Relaxed surfaces of Ag3Ga2Te5 (Imm2)

Miller indices refer to the conventional cell with roughly a = 22.2 Å, b = 4.3 Å, c = 6.5 Å. A slab's termination, or an adsorbate's site, needn't be the most stable one. Unless it was free, the lattice is the bulk crystal's, which may come from another functional.

A (100) slab (3 Ag, 2 Ga and 5 Te atoms), relaxed in RPBE:
10
Lattice="4.3778 0 0 0 6.6946 0 0 0 23.5014" pbc="T T F"
Te 2.189 4.8 7.187
Ag 0 6.344 7.812
Te 0 1.848 9.495
Ga 2.189 3.483 9.478
Ag 0 0.122 11.751
Te 2.189 5.001 11.751
Te 0 1.848 14.006
Ga 2.189 3.483 14.023
Ag 0 6.344 15.69
Te 2.189 4.8 16.315

A (100) slab with CO2H added as an adsorbate (6 Ag, 1 C, 4 Ga, 1 H, 2 O and 10 Te atoms), relaxed in RPBE with the first 12 atoms held:
24
Lattice="4.3778 6.6946 0 -4.3778 6.6946 0 0 0 23.5014" pbc="T T F"
Te -2.189 4.8 5.937
Te 2.189 4.8 5.937
Ag 0 6.344 6.562
Ag 0 13.039 6.562
Te 0 1.848 8.245
Ga -2.189 3.483 8.228
Ga 2.189 3.483 8.228
Te 0 8.542 8.245
Ag 0 0.122 10.501
Te -2.189 5.001 10.501
Te 2.189 5.001 10.501
Ag 0 6.817 10.501
Ga 2.177 3.427 12.648
Te 0.004 1.848 12.763
Ga -2.197 3.522 12.809
Te -0.016 8.545 12.766
Ag -3.993 6.449 14.5
Ag -0.383 6.492 14.548
Te 2.191 5.224 14.727
Te -2.169 4.573 15.244
C 2.253 3.66 16.386
H -0.206 10.603 16.362
O 1.254 3.138 16.793
O -0.894 10.099 16.86

A (100) slab with CO2H added as an adsorbate (6 Ag, 1 C, 4 Ga, 1 H, 2 O and 10 Te atoms), relaxed in RPBE with the first 12 atoms held:
24
Lattice="4.3778 6.6946 0 -4.3778 6.6946 0 0 0 23.5014" pbc="T T F"
Te -2.189 4.8 5.937
Te 2.189 4.8 5.937
Ag 0 6.344 6.562
Ag 0 13.039 6.562
Te 0 1.848 8.245
Ga -2.189 3.483 8.228
Ga 2.189 3.483 8.228
Te 0 8.542 8.245
Ag 0 0.122 10.501
Te -2.189 5.001 10.501
Te 2.189 5.001 10.501
Ag 0 6.817 10.501
Ga 2.19 3.44 12.661
Te 0.004 1.857 12.759
Ga -2.188 3.544 12.821
Te -0.002 8.553 12.76
Ag -3.974 6.483 14.506
Ag -0.378 6.469 14.497
Te 2.199 5.275 14.696
Te -2.182 4.592 15.249
O 2.18 3.702 16.101
C 2.198 4.17 17.352
O 2.224 5.343 17.687
H -2.193 10.019 18.07

A (100) slab (6 Ag, 4 Ga and 10 Te atoms), relaxed in RPBE with the first 12 atoms held:
20
Lattice="4.3778 6.6946 0 -4.3778 6.6946 0 0 0 23.5014" pbc="T T F"
Te -2.189 4.8 5.937
Te 2.189 4.8 5.937
Ag 0 6.344 6.562
Ag 0 13.039 6.562
Te 0 1.848 8.245
Ga -2.189 3.483 8.228
Ga 2.189 3.483 8.228
Te 0 8.542 8.245
Ag 0 0.122 10.501
Te -2.189 5.001 10.501
Te 2.189 5.001 10.501
Ag 0 6.817 10.501
Te 0 1.846 12.755
Ga -2.189 3.483 12.775
Ga 2.189 3.481 12.774
Te 0.001 8.54 12.755
Ag -0.001 6.34 14.433
Ag 0.001 13.035 14.432
Te -2.189 4.799 15.063
Te 2.189 4.8 15.063
